Relaxed surfaces of OSc2Hg2 (Fd-3m)

Miller indices refer to the conventional cell with roughly a = 9.1 Å. A slab's termination, or an adsorbate's site, needn't be the most stable one. Unless it was free, the lattice is the bulk crystal's, which may come from another functional.

A (111) slab (12 Hg, 6 O and 12 Sc atoms), relaxed in PBEsol with the first 10 atoms held:
30
Lattice="6.4857 0 0 -3.2428 5.6168 0 0 0 28.8008" pbc="T T F"
Hg 0 0 12.746
Hg 3.243 0 12.746
Hg -1.621 2.808 12.746
Sc 1.621 2.808 12.746
O 1.621 2.808 14.731
Sc 0 1.872 15.393
Sc 3.243 1.872 15.393
Hg -1.621 4.681 15.393
Sc 1.621 4.681 15.393
O 4.864 0.936 16.055
Sc -1.621 4.681 7.375
Hg -0.05 1.843 7.667
Hg 3.293 1.843 7.667
Hg 1.621 4.739 7.667
O -1.621 4.681 9.311
Sc 1.621 0.919 10.101
Sc -0.015 3.753 10.101
Sc 3.258 3.753 10.101
Hg 4.864 0.936 10.287
O 1.621 2.808 10.741
Sc 4.864 0.936 18.04
Hg 1.621 0.952 17.987
Hg 0.013 3.737 17.987
Hg 3.229 3.737 17.987
O 4.864 0.936 20.146
Sc -1.621 2.911 20.488
Sc -3.154 5.565 20.488
Sc -0.089 5.565 20.488
Hg 1.621 2.808 20.561
O -1.621 4.681 21.349

A (110) slab (16 Hg, 8 O and 16 Sc atoms), relaxed in PBEsol with the first 16 atoms held:
40
Lattice="6.4857 0 0 0 9.1721 0 0 0 27.8713" pbc="T T F"
Hg 0 0 12.314
Hg 3.243 0 12.314
O 1.621 3.44 12.314
Sc 0 4.586 12.314
Sc 3.243 4.586 12.314
O 4.864 5.733 12.314
Sc 1.621 2.293 13.936
Hg 4.864 2.293 13.936
Hg 1.621 6.879 13.936
Sc 4.864 6.879 13.936
Sc 0 0 15.557
Sc 3.243 0 15.557
O 1.621 1.147 15.557
Hg 0 4.586 15.557
Hg 3.243 4.586 15.557
O 4.864 8.026 15.557
Sc 4.864 6.523 7.676
Hg 1.621 6.867 7.85
O 4.864 8.059 8.858
O 1.621 1.117 9.028
Hg 0.027 4.741 9.317
Hg 3.216 4.741 9.317
Sc 0.056 9.159 9.302
Sc 3.187 9.159 9.302
Hg 4.864 2.304 10.476
Sc 1.621 2.466 10.49
Sc 4.864 6.931 10.712
Hg 1.621 6.955 10.914
Hg 4.864 2.369 16.958
Sc 1.621 2.345 17.159
Hg 1.621 6.89 17.395
Sc 4.864 7.052 17.382
Hg 3.27 0.155 18.554
Hg 6.459 0.155 18.554
Sc 3.299 4.573 18.57
Sc 6.43 4.573 18.57
O 4.864 5.703 18.843
O 1.621 3.472 19.013
Hg 4.864 2.281 20.021
Sc 1.621 1.937 20.196

A (331) slab (20 Hg, 10 O and 20 Sc atoms), relaxed in PBEsol with the first 19 atoms held:
50
Lattice="6.4857 0 0 3.2428 14.1352 0 0 0 24.6321" pbc="T T F"
Sc 0 0 10.606
Sc 3.243 0 10.606
Hg 1.621 7.068 10.606
Sc 4.864 7.068 10.606
O 8.107 13.019 10.869
Sc 1.621 2.604 11.658
Hg 4.864 2.604 11.658
Hg 3.243 9.671 11.658
Hg 6.486 9.671 11.658
O 4.864 6.324 12.448
Sc 3.243 5.208 12.711
Sc 6.486 5.208 12.711
Hg 4.864 12.275 12.711
Sc 8.107 12.275 12.711
O 1.621 4.092 12.974
Hg 3.243 0.744 13.763
Hg 6.486 0.744 13.763
Sc 4.864 7.812 13.763
Hg 8.107 7.812 13.763
Hg 1.621 6.276 7.699
Hg 3.296 13.725 7.744
Hg 6.432 13.725 7.744
Sc 4.864 5.822 7.817
O 8.107 9.957 8.214
Sc 1.621 2.21 8.511
O 4.864 7.665 8.532
Hg 4.864 2.138 8.682
Sc 3.184 8.864 8.682
Sc 6.545 8.864 8.682
Sc 8.107 11.571 9.369
Hg 4.864 11.399 9.478
Hg 3.169 4.494 9.726
Hg 6.56 4.494 9.726
O 1.621 1.187 10.187
O 8.107 11.553 14.613
Sc 3.263 10.405 14.76
Sc 6.465 10.405 14.76
Hg 4.864 3.47 14.944
Sc 1.621 3.586 14.992
O 4.864 9.257 15.244
Hg 3.237 6.058 15.679
Hg 6.492 6.058 15.679
Hg 4.864 12.941 15.833
Sc 8.107 13.012 16.001
Sc 3.255 1.442 16.517
Sc 6.473 1.442 16.517
O 1.621 2.522 16.718
Hg 8.107 8.574 16.677
Sc 4.864 8.219 16.875
O 4.864 0.48 17.199

A (211) slab (24 Hg, 12 O and 24 Sc atoms), relaxed in PBEsol with the first 24 atoms held:
60
Lattice="6.4857 0 0 0 15.8866 0 0 0 26.1335" pbc="T T F"
Sc 0 5.296 11.195
Sc 3.243 5.296 11.195
Hg 0 13.239 11.195
Hg 3.243 13.239 11.195
O 4.864 0.662 12.131
Hg 1.621 2.648 12.131
Sc 4.864 2.648 12.131
O 4.864 4.634 12.131
Sc 1.621 10.591 12.131
Hg 4.864 10.591 12.131
Sc 0 0 13.067
Sc 3.243 0 13.067
Hg 0 7.943 13.067
Hg 3.243 7.943 13.067
Hg 1.621 5.296 14.003
Sc 4.864 5.296 14.003
O 1.621 11.253 14.003
Sc 1.621 13.239 14.003
Hg 4.864 13.239 14.003
O 1.621 15.225 14.003
Hg 0 2.648 14.939
Hg 3.243 2.648 14.939
Sc 0 10.591 14.939
Sc 3.243 10.591 14.939
Hg 3.248 7.473 8.004
Sc 0.517 0.038 8.1
O 5.236 15.259 8.308
Sc 1.611 4.93 8.415
O 4.883 11.346 8.359
Hg 4.917 5.075 8.585
Hg 1.669 13.13 8.6
Sc 4.798 13.313 8.586
Sc 3.353 10.527 9.309
Hg 6.371 2.619 9.38
Sc 6.441 10.746 9.405
Hg 3.105 2.646 9.513
Sc 4.674 0.116 10.139
O 1.607 5.914 10.108
O 1.63 9.917 10.196
Hg 5.037 7.998 10.321
Sc 1.59 7.929 10.417
Hg 1.68 15.787 10.589
Hg 4.923 0.099 15.544
Sc 4.833 7.958 15.717
Hg 1.794 7.889 15.813
O 4.873 5.97 15.938
O 4.849 9.973 16.025
Sc 1.431 15.771 15.994
Hg 6.348 13.24 16.62
Sc 3.198 5.14 16.728
Sc 0.11 5.36 16.824
Hg 3.128 13.268 16.753
Sc 1.555 2.574 17.548
Hg 4.911 2.757 17.533
Hg 1.674 10.811 17.549
Sc 4.853 10.957 17.719
O 1.994 0.628 17.826
O 1.64 4.541 17.775
Sc 3.76 15.849 18.033
Hg 0.005 8.414 18.129
